Relaxed structures from a DFT study of these cases:
- trichloro(cyclopentadienyl)hafnium adsorbed on amorphous Si3N4 with 4.3 NH2 and 4.3 NH per nm²
- the reaction N-H* + HfCpCl3 → N-Hf(C5H5)Cl2* + HCl (HfCpCl3 = trichloro(cyclopentadienyl)hafnium) on amorphous Si3N4 with 4.3 NH2 and 4.3 NH per nm²
- the reaction N-H* + HfCpCl3 → N-HfCl3* + CpH (HfCpCl3 = trichloro(cyclopentadienyl)hafnium) on amorphous Si3N4 with 4.3 NH2 and 4.3 NH per nm²

They can include metastable forms and reference structures, such as a clean host or a free molecule. Learned potentials proposed many of the starting structures, and made any amorphous part.

A slab (C5Cl2H32HfN46Si31), relaxed in r2SCAN+rVV10 with the first 39 atoms held:
117
Lattice="10.7284 0 0 0.5929 10.8538 0 0 0 30" pbc="T T F"
H 2.188 4.547 6
H 5.754 2.33 6.18
H 10.494 4.26 6.169
H 3.997 7.335 6.398
H 6.981 8.052 6.418
H 3.483 2.948 6.589
H 6.258 10.457 6.727
H 5.228 4.858 6.786
Si 1.007 4.578 6.898
H 1.956 8.568 7.009
H 10.335 1.802 7.178
N 3.734 6.919 7.282
Si 5.192 1.868 7.478
N 3.711 2.662 7.536
N 8.811 6.255 7.483
H 2.967 10.382 7.474
N 5.474 0.144 7.553
H 8.732 0.884 7.606
H 11.187 8.916 7.608
N 0.959 6.191 7.706
Si 7.428 7.49 7.714
N 8.138 0.096 7.828
Si 4.791 5.75 7.882
Si 2.231 7.385 7.867
N 10.335 8.554 8.019
N 1.193 3.546 8.276
Si 10.277 6.88 8.401
N 3.258 10.443 8.433
Si 10.619 2.415 8.501
N 6.178 6.616 8.522
Si 6.696 0.455 8.708
N 6.376 2.136 8.84
Si 2.89 3.427 8.774
Si 9.291 9.658 8.783
Si 8.696 4.95 8.914
N 7.897 8.588 8.904
N 9.094 3.269 8.985
N 3.942 4.813 9.137
N 2.371 7.853 9.543
Si 2.263 0.795 9.619
N 0.539 1.134 9.559
Si 3.487 9.26 9.632
Si 7.5 3.029 9.838
N 9.794 5.974 9.777
N 7.276 4.741 9.894
N 3.062 2.274 10.019
N 4.981 8.629 10.003
Si 6.639 8.915 10.04
Si 6.424 6.201 10.215
N 7.107 10.527 10.342
N 9.648 10.512 10.317
Si 3.929 5.091 10.827
N 3.427 10.561 10.811
Si 10.528 0.26 10.894
Si 1.973 7.065 11.105
N 7.035 7.588 11.103
N 5.012 6.287 11.239
N 2.31 5.343 11.294
Si 10.037 5.743 11.425
N 7.807 2.457 11.454
Si 8.426 10.31 11.51
Si 3.689 2.453 11.628
N 4.67 3.797 11.611
Si 4.707 7.944 11.621
N 0.957 9.68 11.62
N 10.526 4.093 11.718
N 0.388 7.042 11.753
N 3.038 7.998 12.134
N 4.759 1.261 12.227
N 10.516 1.371 12.263
Si 9.445 2.784 12.251
Si 4.388 10.707 12.267
Si 1.417 4.261 12.361
Si 10.641 8.558 12.426
N 8.966 8.839 12.375
Si 6.48 1.765 12.548
H 4.975 4.084 12.538
N 8.747 6.018 12.511
N 2.273 2.737 12.643
Si 7.915 7.493 12.553
N 5.257 9.276 12.597
Si 2.144 9.357 12.835
N 7.388 0.36 12.881
Si 1.301 1.392 13.195
H 8.554 5.276 13.174
N 2.929 10.834 13.308
H 5.771 9.125 13.458
H 7.955 10.712 13.755
N 6.339 2.785 13.899
N 9.103 3.282 13.863
H 6.725 3.714 13.904
N 0.873 8.782 13.879
N 1.254 4.768 13.989
N 7.014 7.601 14.025
H 0.752 5.633 14.143
H 6.318 6.892 14.233
H 9.827 3.815 14.327
H 5.5 2.732 14.463
H 8.426 2.839 14.468
H 1.02 8.059 14.569
N 0.918 1.857 14.873
Cl 4.297 5.096 14.89
H 7.557 7.783 14.858
H 10.649 2.033 14.973
Hf 2.292 3.728 15.417
H 1.18 1.097 15.496
Cl 3.81 1.808 15.781
H 10.331 5.152 16.36
H 1.877 6.566 16.634
C 0.512 4.814 16.834
C 1.699 5.562 16.986
H 10.741 2.727 17.429
C 0.73 3.532 17.391
C 2.648 4.744 17.649
C 2.047 3.494 17.903
H 3.667 5.017 17.875
H 2.527 2.644 18.359

A slab (H28N46Si31), relaxed in r2SCAN+rVV10 with the first 39 atoms held:
105
Lattice="10.7284 0 0 0.5929 10.8538 0 0 0 30" pbc="T T F"
H 2.188 4.547 6
H 5.754 2.33 6.18
H 10.494 4.261 6.169
H 3.997 7.335 6.398
H 6.981 8.052 6.417
H 3.483 2.948 6.589
H 6.258 10.457 6.727
H 5.228 4.859 6.786
Si 1.007 4.577 6.898
H 1.956 8.568 7.009
H 10.335 1.802 7.178
N 3.734 6.919 7.282
Si 5.192 1.868 7.478
N 3.711 2.662 7.536
N 8.811 6.255 7.483
H 2.967 10.382 7.474
N 5.474 0.144 7.553
H 8.732 0.884 7.606
H 11.187 8.916 7.608
N 0.959 6.191 7.706
Si 7.428 7.49 7.714
N 8.138 0.096 7.828
Si 4.791 5.75 7.882
Si 2.231 7.385 7.867
N 10.335 8.554 8.019
N 1.193 3.546 8.275
Si 10.277 6.88 8.401
N 3.258 10.443 8.433
Si 10.619 2.415 8.501
N 6.178 6.616 8.522
Si 6.697 0.455 8.707
N 6.376 2.136 8.839
Si 2.889 3.427 8.774
Si 9.291 9.658 8.783
Si 8.696 4.95 8.914
N 7.897 8.588 8.904
N 9.094 3.269 8.985
N 3.942 4.813 9.137
N 2.371 7.853 9.543
Si 2.26 0.795 9.616
N 0.537 1.137 9.561
Si 3.483 9.261 9.631
Si 7.496 3.029 9.838
N 9.803 5.957 9.786
N 7.274 4.74 9.892
N 3.074 2.262 9.999
N 4.978 8.627 10.002
Si 6.638 8.917 10.039
Si 6.426 6.201 10.217
N 7.099 10.531 10.345
N 9.641 10.515 10.319
Si 3.915 5.1 10.822
N 3.422 10.561 10.811
Si 10.525 0.258 10.894
Si 1.96 7.068 11.092
N 7.042 7.591 11.098
N 5.014 6.283 11.249
N 2.288 5.347 11.262
Si 10.043 5.744 11.449
N 7.784 2.458 11.458
Si 8.42 10.343 11.514
Si 3.642 2.448 11.626
N 4.624 3.792 11.601
Si 4.694 7.944 11.615
N 0.967 9.671 11.599
N 11.105 7.068 11.735
N 10.532 4.113 11.833
N 3.03 7.992 12.132
N 4.728 1.268 12.248
N 10.47 1.349 12.269
Si 9.432 2.777 12.271
Si 4.367 10.703 12.269
Si 1.47 4.274 12.409
Si 10.631 8.571 12.423
N 8.955 8.872 12.398
Si 6.439 1.777 12.543
H 5.065 4.038 12.479
N 8.732 6.028 12.512
Si 7.917 7.508 12.546
N 2.214 2.693 12.587
N 5.254 9.275 12.592
Si 2.14 9.35 12.84
N 7.376 0.394 12.902
Si 1.257 1.396 13.224
H 8.594 5.327 13.232
N 2.924 10.822 13.326
H 5.752 9.119 13.461
H 7.809 10.664 13.711
N 6.192 2.839 13.86
N 8.997 3.22 13.897
N 1.621 5.011 13.947
N 0.897 8.665 13.879
N 7.017 7.622 14.032
H 1.396 5.991 14.071
H 6.871 3.518 14.162
H 6.326 6.899 14.199
H 8.533 2.491 14.427
H 5.32 2.845 14.362
H 9.827 3.493 14.414
H 0.621 9.159 14.715
N 0.761 1.804 14.833
H 1.41 4.463 14.768
H 7.604 7.691 14.854
H 10.619 1.388 15.134
H 1.468 1.624 15.535

A slab (Cl3H27HfN46Si31), relaxed in r2SCAN+rVV10 with the first 39 atoms held:
108
Lattice="10.7284 0 0 0.5929 10.8538 0 0 0 30" pbc="T T F"
H 2.188 4.547 6
H 5.754 2.33 6.18
H 10.494 4.261 6.169
H 3.997 7.335 6.398
H 6.981 8.052 6.417
H 3.483 2.948 6.589
H 6.258 10.457 6.727
H 5.228 4.859 6.786
Si 1.007 4.577 6.898
H 1.956 8.568 7.009
H 10.335 1.802 7.178
N 3.734 6.919 7.282
Si 5.192 1.868 7.478
N 3.711 2.662 7.536
N 8.811 6.255 7.483
H 2.967 10.382 7.474
N 5.474 0.144 7.553
H 8.732 0.884 7.606
H 11.187 8.916 7.608
N 0.959 6.191 7.706
Si 7.428 7.49 7.714
N 8.138 0.096 7.828
Si 4.791 5.75 7.882
Si 2.231 7.385 7.867
N 10.335 8.554 8.019
N 1.193 3.546 8.275
Si 10.277 6.88 8.401
N 3.258 10.443 8.433
Si 10.619 2.415 8.501
N 6.178 6.616 8.522
Si 6.697 0.455 8.707
N 6.376 2.136 8.839
Si 2.889 3.427 8.774
Si 9.291 9.658 8.783
Si 8.696 4.95 8.914
N 7.897 8.588 8.904
N 9.094 3.269 8.985
N 3.942 4.813 9.137
N 2.371 7.853 9.543
Si 2.253 0.787 9.625
N 0.534 1.134 9.562
Si 3.497 9.256 9.613
Si 7.492 3.031 9.843
N 9.794 5.961 9.781
N 7.275 4.744 9.892
N 3.073 2.252 9.998
N 4.979 8.627 10.013
Si 6.643 8.92 10.048
Si 6.431 6.205 10.222
N 7.102 10.533 10.342
N 9.643 10.514 10.322
Si 3.925 5.091 10.818
N 3.4 10.523 10.815
Si 10.508 0.293 10.904
Si 1.961 7.049 11.065
N 7.017 7.608 11.134
N 5.007 6.285 11.224
N 2.299 5.347 11.252
Si 10.018 5.746 11.446
N 7.773 2.46 11.459
Si 8.419 10.346 11.521
Si 3.64 2.467 11.628
N 4.646 3.794 11.599
Si 4.734 7.933 11.632
N 0.951 9.705 11.637
N 11.101 7.077 11.669
N 10.511 4.115 11.804
N 4.722 1.275 12.227
N 3.01 7.921 12.222
N 10.46 1.376 12.272
Si 9.406 2.796 12.281
Si 4.367 10.723 12.265
Si 1.434 4.302 12.394
Si 10.639 8.55 12.373
N 8.981 8.875 12.398
H 4.99 4.083 12.511
N 8.726 6.046 12.517
Si 6.43 1.784 12.555
N 2.213 2.744 12.577
Si 7.913 7.529 12.594
N 5.235 9.289 12.595
Si 2.175 9.415 12.797
N 7.356 0.387 12.897
Si 1.249 1.46 13.227
N 2.311 0.038 13.286
H 8.619 5.359 13.258
H 5.615 9.123 13.524
H 7.809 10.681 13.726
N 6.19 2.794 13.903
N 8.966 3.266 13.884
N 1.408 5.181 13.857
N 0.987 8.557 13.867
H 6.758 3.602 14.101
N 7.062 7.706 14.066
H 5.277 2.86 14.324
H 6.34 7.047 14.344
H 8.399 2.617 14.418
H 9.785 3.489 14.438
H 0.987 4.655 14.62
Cl 4.476 5.618 14.558
Hf 2.359 6.852 14.584
H 0.685 9.102 14.671
N 0.755 1.913 14.81
H 7.608 7.969 14.875
H 10.665 1.459 15.189
H 1.489 1.913 15.508
Cl 3.684 8.722 15.501
Cl 1.269 6.541 16.646
